Ta4Pd (Fmmm)

Ta4Pd was derived from Nb4Ni (Fmmm; itself a constructed crystal) by replacing Nb by Ta, then replacing Ni by Pd.

We optimised the atoms and lattice with plane-wave r2SCAN in VASP, keeping the symmetry. For comparison we relaxed it with PBEsol (VASP) and the machine-learned potential MACE-MPA-0.

Computing times, on virtual CPUs of a shared Intel Xeon server
Method | k-points | One run
r2SCAN (VASP) | 15×15×15 | 3.9 min on 12 CPUs
PBEsol (VASP) | 15×15×15 | 3.8 min on 4 CPUs
TM (VASP) | 15×15×15 | 4.8 min on 8 CPUs
MACE-MPA-0 | n/a | under 1 s on 1 CPU
One run is the wall time to compute the 5-atom cell from scratch, at fixed geometry with those k-points, plus any analysis of its bands, orbitals and charges, which differs between methods.

The density of states is a broadened average over interpolated bands, and can be 20% or more from the value at the Fermi level itself.

The crystal is orthorhombic (Fmmm). Its primitive cell in extended XYZ format, in Å:
5
Lattice="1.717 2.2693 0 -1.717 2.2693 0 1.717 0 11.1595" pbc="T T T"
Pd 0 0 0
Ta 1.717 2.269 4.404
Ta 0 2.269 6.756
Ta 1.717 2.269 9.015
Ta 0 2.269 2.144

Property | r2SCAN | PBEsol | MACE-MPA-0
Formation energy (eV/atom) | −0.117 | −0.122 | −0.145
Volume per atom (Å³) | 17.39 | 16.99 | 17.56
Bulk modulus (GPa) | n/a | n/a | 199
Density of states at E_F (states/eV per atom) | 1.00 | 1.07 | n/a

It has no band gap in r2SCAN, and the states at the Fermi level are mainly Ta d.

At 0 K, MACE-MPA-0 finds no imaginary vibration in a supercell of 80 atoms.